Relaxed structures from a DFT study of an O vacancy in amorphous In-Ga-Zn oxide (In:Ga:Zn = 1:4:1)

They can include metastable forms and reference structures, such as a clean host or a free molecule. Learned potentials proposed many of the starting structures, and made any amorphous part.

A periodic cell (Ga48In12O101Zn12), relaxed in HSE06:
173
Lattice="12.8658 0 0 0 12.8658 0 0 0 12.8658" pbc="T T T"
O 10.312 1.552 0.147
O 4.678 6.396 0.053
O 12.495 3.573 0.357
Ga 9.738 6.679 0.385
O 7.419 1.852 0.5
Ga 8.79 0.591 0.638
In 6.589 7.12 0.579
Zn 8.057 9.986 0.628
O 4.217 0.482 0.74
O 1.683 7.134 0.69
Ga 4.162 11.295 0.673
Ga 7.979 3.835 0.761
Zn 4.675 4.56 0.782
O 11.512 6.988 0.803
O 9.627 4.798 0.909
O 12.774 9.413 0.978
O 2.24 11.615 1.015
Zn 12.135 5.23 1.227
Ga 5.706 1.542 1.277
Ga 11.57 2.256 1.309
In 2.073 0.872 1.438
O 6.525 9.012 1.413
O 6.688 5.169 1.459
O 12.82 0.982 1.812
O 3.081 4.575 1.907
Ga 1.965 5.999 2.104
O 9.285 9.979 2.132
O 9.12 6.957 2.229
O 5.323 3.062 2.254
O 9.24 0.344 2.446
O 4.408 10.738 2.491
O 6.359 0.527 2.743
O 8.134 3.365 2.656
Ga 12.474 9.601 2.724
O 11.769 11.358 2.695
O 10.988 3.055 2.844
O 0.395 5.374 2.774
Ga 9.924 11.547 2.758
Ga 5.657 9.426 2.942
Zn 2.52 10.881 2.934
O 2.45 2.098 3.049
In 9.482 4.993 3.065
Ga 9.575 8.44 3.114
O 2.889 7.216 3.178
Ga 3.768 3.397 3.266
Ga 6.511 4.29 3.299
Ga 12.808 12.745 3.286
O 1.24 9.639 3.511
O 1.722 12.561 3.604
In 8.061 1.541 3.828
O 5.665 7.761 3.802
O 11.244 8.768 3.773
O 4.828 4.834 4.019
Ga 4.298 6.533 4.13
O 6.487 10.672 4.093
Ga 5.692 12.346 4.08
O 7.602 5.545 4.279
Ga 11.289 2.255 4.464
Ga 2.003 8.247 4.494
O 8.349 8.638 4.519
Ga 2.804 0.969 4.559
O 10.652 5.636 4.571
O 9.486 11.434 4.571
O 11.803 0.447 4.689
O 4.232 2.17 4.734
In 12.782 5.398 4.82
O 6.897 3.084 4.91
O 0.42 7.449 4.884
Ga 7.216 7.221 4.984
Ga 8.027 10.388 5.022
O 4.044 12.339 4.958
O 9.634 2.032 5.213
O 12.509 3.272 5.319
O 3.3 9.342 5.268
O 6.802 0.419 5.351
Ga 12.002 8.69 5.574
Ga 10.957 11.88 5.647
O 3.432 6.855 5.73
Ga 5.718 1.974 5.762
O 12.177 10.555 5.829
O 1.774 4.793 5.883
Zn 7.693 4.452 6.088
Ga 3.511 10.992 6.14
O 1.9 1.485 6.154
Ga 1.121 3.173 6.391
Ga 10.204 5.999 6.367
O 6.112 7.568 6.438
O 8.447 6.721 6.533
Ga 4.428 8.32 6.542
O 10.613 8.017 6.567
O 1.781 11.504 6.609
O 8.032 10.578 6.819
O 11.979 5.713 6.865
Ga 9.75 2.502 7.04
O 9.427 4.303 6.962
Zn 7.984 12.679 7.042
O 0.433 8.599 7.116
O 4.83 10.113 7.076
Ga 2.74 5.88 7.191
Zn 9.009 8.772 7.194
O 10.209 12.48 7.17
Ga 1.871 0.272 7.534
O 5.223 2.23 7.473
O 6.452 4.991 7.488
Ga 0.591 10.361 7.502
O 8.285 1.632 7.697
Ga 7.136 6.702 7.9
Ga 12.755 7.011 7.859
O 11.233 1.947 7.999
O 3.556 4.442 8.046
O 3.81 7.545 8.105
O 0.955 3.19 8.244
O 3.542 12.59 8.181
O 6.431 12.501 8.268
Ga 5.348 3.917 8.442
In 6.42 10.403 8.381
O 1.443 6.267 8.505
O 7.552 8.569 8.517
Ga 11.445 12.795 8.489
O 12.095 10.891 8.634
O 0.479 0.311 8.699
Ga 5.026 0.859 8.751
O 2 10.06 8.942
Ga 12.149 3.131 9.045
Ga 2.522 3.488 9.229
O 11.664 7.489 9.278
Ga 3.122 8.638 9.363
Ga 7.977 1.659 9.491
O 7.954 6.301 9.542
O 3.559 2.066 9.626
O 11.242 4.587 9.648
Ga 3.181 11.392 9.601
O 6.396 2.583 9.688
O 4.417 10.004 9.863
In 11.702 9.428 9.997
O 9.309 2.739 10.145
O 5.162 4.803 10.155
In 9.015 4.739 10.307
O 10.962 12.8 10.292
O 5.149 0.164 10.521
Zn 1.712 6.138 10.466
Ga 11.579 6.142 10.531
In 8.197 8.219 10.546
O 9.755 9.716 10.536
O 6.967 10.447 10.459
O 8.129 0.241 10.651
O 12.538 2.223 10.696
O 1.882 4.194 10.81
O 3.1 7.452 10.778
In 0.423 0.137 10.857
Zn 4.886 6.52 10.875
O 2.496 12.371 10.947
Zn 9.484 11.598 10.969
Zn 10.576 1.696 11.117
Ga 6.638 12.164 11.132
Ga 6.034 3.572 11.201
O 6.132 8.001 11.319
O 9.967 6.293 11.376
O 0.298 9.108 11.401
Ga 5.398 9.714 11.485
In 3.7 1.262 11.561
O 0.154 6.272 11.579
Ga 0.794 3.195 11.885
O 7.575 4.305 11.867
O 1.806 1.738 12.415
O 4.929 2.866 12.472
O 3.893 9.635 12.636
In 0.607 10.903 12.595
O 5.82 11.294 12.588
O 8.43 7.967 12.686
Ga 0.102 7.802 12.797
Zn 3.275 7.84 12.797
O 8.724 11.737 12.827

A periodic cell (Ga48In12O101Zn12), relaxed in r2SCAN:
173
Lattice="12.8658 0 0 0 12.8658 0 0 0 12.8658" pbc="T T T"
O 10.287 1.549 0.096
O 12.509 3.543 0.367
Ga 9.746 6.735 0.369
O 7.4 1.914 0.499
Ga 8.751 0.639 0.628
O 1.794 6.954 0.649
In 6.59 7.11 0.571
Zn 7.85 10.05 0.657
O 4.215 0.469 0.792
Ga 7.964 3.873 0.778
Zn 4.671 4.554 0.806
O 11.534 6.962 0.815
Ga 4.171 11.276 0.765
O 9.622 4.834 0.885
O 0.177 9.269 0.928
O 2.279 11.632 1.069
Ga 5.686 1.587 1.284
Ga 11.543 2.235 1.275
Zn 12.073 5.172 1.25
In 2.026 0.886 1.439
O 6.668 5.183 1.501
O 6.435 8.952 1.498
O 12.787 0.968 1.784
O 3.097 4.534 1.938
O 9.175 10.029 2.078
Ga 1.98 5.947 2.165
O 9.086 6.987 2.206
O 5.326 3.075 2.31
O 9.252 0.364 2.41
O 4.347 10.636 2.535
Ga 12.471 9.564 2.583
O 11.733 11.315 2.587
O 6.359 0.515 2.721
O 8.124 3.399 2.677
Ga 9.901 11.547 2.743
O 10.974 3.086 2.795
O 0.38 5.311 2.764
Zn 2.49 10.886 3
O 2.433 2.1 3.061
In 9.45 5.043 3.075
Ga 9.492 8.493 3.085
Ga 5.614 9.363 3.055
Ga 12.761 12.683 3.227
Ga 3.761 3.395 3.323
O 2.832 7.135 3.35
Ga 6.488 4.326 3.353
O 1.163 9.689 3.559
O 1.673 12.566 3.59
O 11.195 8.815 3.678
In 8.029 1.552 3.82
O 5.623 7.743 3.971
O 4.798 4.835 4.102
O 6.473 10.684 4.093
Ga 5.689 12.361 4.091
O 7.582 5.581 4.338
Ga 4.256 6.53 4.344
Ga 11.24 2.233 4.392
Ga 2.781 0.948 4.549
Ga 1.904 8.291 4.524
O 8.304 8.651 4.533
O 9.45 11.449 4.548
O 11.751 0.434 4.61
O 10.626 5.684 4.585
O 4.222 2.137 4.762
In 12.728 5.372 4.796
O 0.334 7.425 4.784
O 6.874 3.096 4.941
O 4.006 12.303 4.897
Ga 7.18 7.247 5.114
Ga 7.997 10.403 5.056
O 9.6 2.051 5.178
O 12.385 3.256 5.345
O 3.267 9.232 5.348
O 6.787 0.422 5.36
Ga 11.973 8.73 5.476
Ga 10.92 11.899 5.625
O 1.739 4.623 5.742
Ga 5.709 1.972 5.808
O 12.153 10.591 5.774
O 3.509 6.748 6.027
Zn 7.709 4.452 6.107
Ga 3.542 10.93 6.091
O 1.873 1.439 6.151
Ga 1 3.058 6.381
Ga 10.222 6.05 6.394
O 10.636 8.058 6.548
O 8.453 6.771 6.596
O 6.058 7.562 6.622
O 1.832 11.488 6.6
O 8.082 10.64 6.845
O 9.457 4.347 6.949
O 12.022 5.777 6.894
Ga 4.334 8.309 6.853
O 0.504 8.639 6.945
O 4.969 10.18 6.948
Ga 9.773 2.539 6.999
Zn 8.018 12.717 7.04
Ga 2.564 5.591 7.085
O 10.208 12.579 7.132
Zn 9.096 8.858 7.264
Ga 1.956 0.237 7.543
O 5.182 2.203 7.515
O 6.516 4.968 7.549
Ga 0.578 10.373 7.466
O 8.27 1.709 7.639
Ga 12.778 7.151 7.846
O 11.279 2.024 7.939
Ga 7.162 6.731 7.975
O 3.545 4.379 8.066
O 0.947 3.299 8.233
O 3.582 12.562 8.273
O 6.474 12.553 8.28
Ga 5.37 3.889 8.44
O 1.549 6.407 8.421
In 6.436 10.461 8.417
Ga 11.495 12.842 8.428
O 7.652 8.655 8.557
O 12.086 10.941 8.569
O 0.539 0.382 8.667
Ga 5.09 0.841 8.871
Ga 12.107 3.256 9.012
Ga 3.218 8.52 9.025
O 1.95 9.994 8.953
Ga 2.537 3.413 9.265
O 11.799 7.697 9.32
Ga 7.998 1.67 9.444
O 11.179 4.721 9.574
Ga 3.13 11.302 9.592
O 3.518 1.954 9.688
O 6.365 2.495 9.718
O 7.839 6.375 9.661
O 4.464 10.015 9.778
O 9.281 2.82 10.102
O 10.984 0.094 10.203
O 5.154 4.729 10.154
In 8.999 4.823 10.323
In 11.977 9.708 10.277
Zn 1.728 6.168 10.433
O 8.218 0.234 10.547
Ga 11.592 6.275 10.471
O 7.006 10.438 10.526
O 3.239 7.392 10.556
In 8.253 8.378 10.594
O 9.905 9.809 10.628
O 5.266 0.118 10.674
O 12.51 2.338 10.655
In 0.44 0.236 10.797
O 1.96 4.198 10.822
Zn 5.012 6.48 10.819
Zn 9.588 11.675 10.849
O 2.446 12.18 11.048
Zn 10.551 1.788 11.07
Ga 6.03 3.515 11.23
O 9.977 6.42 11.346
O 0.671 8.724 11.33
Ga 6.817 12.132 11.332
O 6.091 8.04 11.358
Ga 5.31 9.721 11.425
In 3.707 1.157 11.615
O 0.152 6.07 11.561
O 12.649 11.354 11.601
Ga 0.786 3.257 11.858
O 7.541 4.338 11.88
O 1.697 1.636 12.32
In 1.421 10.399 12.432
O 4.91 2.829 12.516
O 3.6 9.666 12.537
Zn 3.302 7.717 12.623
O 8.411 8.033 12.713
O 5.75 11.128 12.656
O 8.356 11.849 12.734
O 4.699 6.333 12.85
Ga 0.194 7.627 12.802

A periodic cell (Ga48In12O101Zn12), relaxed in HSE06:
173
Lattice="12.8658 0 0 0 12.8658 0 0 0 12.8658" pbc="T T T"
O 10.306 1.538 0.094
O 12.521 3.531 0.351
Ga 9.765 6.686 0.36
O 7.403 1.96 0.53
In 6.611 7.116 0.571
Ga 8.752 0.697 0.651
O 1.803 6.984 0.68
O 4.234 0.453 0.781
Ga 7.951 3.893 0.802
Zn 4.677 4.57 0.816
O 11.55 6.925 0.816
Zn 7.631 10.291 0.783
Ga 4.158 11.257 0.757
O 9.613 4.823 0.932
O 0.145 9.267 0.927
O 2.275 11.635 1.052
Ga 5.685 1.594 1.291
Ga 11.567 2.222 1.265
Zn 12.086 5.142 1.28
In 2.037 0.878 1.423
O 6.661 5.194 1.519
O 6.445 8.935 1.54
O 12.808 0.95 1.761
O 3.1 4.537 1.942
O 9.101 10.087 2.061
Ga 1.985 5.948 2.173
O 9.095 7.009 2.2
O 5.33 3.076 2.319
O 9.236 0.382 2.423
O 4.318 10.587 2.512
Ga 12.445 9.567 2.581
O 11.716 11.324 2.577
O 6.361 0.53 2.732
O 8.122 3.425 2.712
Ga 9.891 11.567 2.745
O 10.999 3.054 2.781
O 0.4 5.296 2.783
O 2.469 2.072 3.036
Ga 9.444 8.538 3.047
Zn 2.472 10.885 2.983
In 9.41 5.095 3.089
Ga 5.588 9.352 3.079
Ga 12.76 12.684 3.211
Ga 3.766 3.389 3.317
Ga 6.48 4.335 3.366
O 2.815 7.12 3.38
O 1.147 9.685 3.537
O 1.667 12.562 3.583
O 11.148 8.845 3.661
In 8.026 1.583 3.832
O 5.598 7.75 4.005
O 4.787 4.836 4.098
O 6.459 10.7 4.083
Ga 5.698 12.385 4.108
O 7.561 5.602 4.347
Ga 11.243 2.232 4.385
Ga 4.244 6.524 4.363
Ga 2.786 0.935 4.534
Ga 1.875 8.297 4.514
O 8.276 8.666 4.518
O 9.446 11.447 4.545
O 11.749 0.429 4.592
O 10.624 5.659 4.583
O 4.215 2.134 4.769
In 12.723 5.375 4.8
O 0.298 7.438 4.759
O 4.005 12.289 4.879
O 6.867 3.111 4.956
Ga 7.985 10.413 5.046
Ga 7.17 7.262 5.13
O 9.609 2.044 5.178
O 12.394 3.25 5.336
O 6.783 0.447 5.364
O 3.243 9.211 5.354
Ga 11.944 8.73 5.465
Ga 10.922 11.896 5.609
Ga 5.7 1.991 5.816
O 1.732 4.625 5.754
O 12.146 10.583 5.77
O 1.87 1.425 6.126
Zn 7.702 4.47 6.121
O 3.532 6.727 6.053
Ga 3.536 10.909 6.07
Ga 1.008 3.049 6.363
Ga 10.219 6.053 6.384
O 10.618 8.064 6.543
O 8.452 6.775 6.592
O 6.066 7.566 6.646
O 1.837 11.467 6.601
O 8.065 10.642 6.833
O 9.461 4.347 6.933
O 12.019 5.795 6.871
Ga 4.334 8.297 6.863
O 0.492 8.628 6.934
O 4.956 10.171 6.941
Ga 9.785 2.546 6.993
Ga 2.572 5.577 7.094
O 10.222 12.557 7.125
Zn 8.006 12.724 7.053
Zn 9.087 8.872 7.275
Ga 1.949 0.224 7.514
O 5.205 2.214 7.53
Ga 0.577 10.354 7.465
O 6.527 4.98 7.578
O 8.296 1.706 7.651
Ga 12.782 7.145 7.842
O 11.284 2.014 7.931
Ga 7.185 6.737 7.987
O 3.558 4.376 8.079
O 0.976 3.248 8.219
O 6.444 12.54 8.265
O 3.564 12.582 8.28
O 1.543 6.385 8.413
In 6.421 10.46 8.405
Ga 11.501 12.827 8.412
Ga 5.384 3.896 8.46
O 0.537 0.356 8.641
O 7.644 8.67 8.571
O 12.091 10.917 8.575
Ga 5.089 0.842 8.874
Ga 12.143 3.217 9.005
Ga 3.221 8.533 9.035
O 1.948 9.993 8.951
Ga 2.553 3.392 9.257
O 11.824 7.672 9.33
Ga 8.023 1.694 9.449
O 11.239 4.686 9.553
Ga 3.112 11.311 9.581
O 3.563 1.964 9.704
O 6.39 2.505 9.731
O 7.908 6.393 9.654
O 4.453 10.037 9.771
O 9.295 2.83 10.132
O 10.999 0.089 10.183
O 5.177 4.736 10.168
In 11.972 9.686 10.275
In 9.014 4.825 10.351
Zn 1.751 6.151 10.415
O 8.235 0.207 10.478
Ga 11.643 6.227 10.462
O 6.989 10.455 10.517
O 3.242 7.397 10.558
In 8.224 8.396 10.609
O 9.9 9.801 10.617
O 5.286 0.132 10.692
O 12.547 2.296 10.651
In 0.453 0.213 10.764
O 1.959 4.175 10.802
Zn 5.01 6.487 10.835
Zn 9.598 11.67 10.77
O 2.446 12.208 11.028
Zn 10.575 1.776 11.067
Ga 6.046 3.517 11.24
O 6.08 8.064 11.348
O 0.65 8.734 11.349
Ga 6.834 12.149 11.315
O 10.062 6.311 11.367
Ga 5.302 9.733 11.406
In 3.725 1.162 11.62
O 0.198 6.075 11.561
O 12.659 11.353 11.577
Ga 0.807 3.234 11.856
O 7.548 4.341 11.894
O 1.739 1.645 12.332
In 1.387 10.393 12.45
O 4.923 2.833 12.523
O 3.584 9.688 12.514
Zn 3.304 7.726 12.625
O 8.405 7.867 12.655
O 5.766 11.094 12.681
O 8.269 11.951 12.747
Ga 0.195 7.613 12.809
O 4.719 6.357 12.864
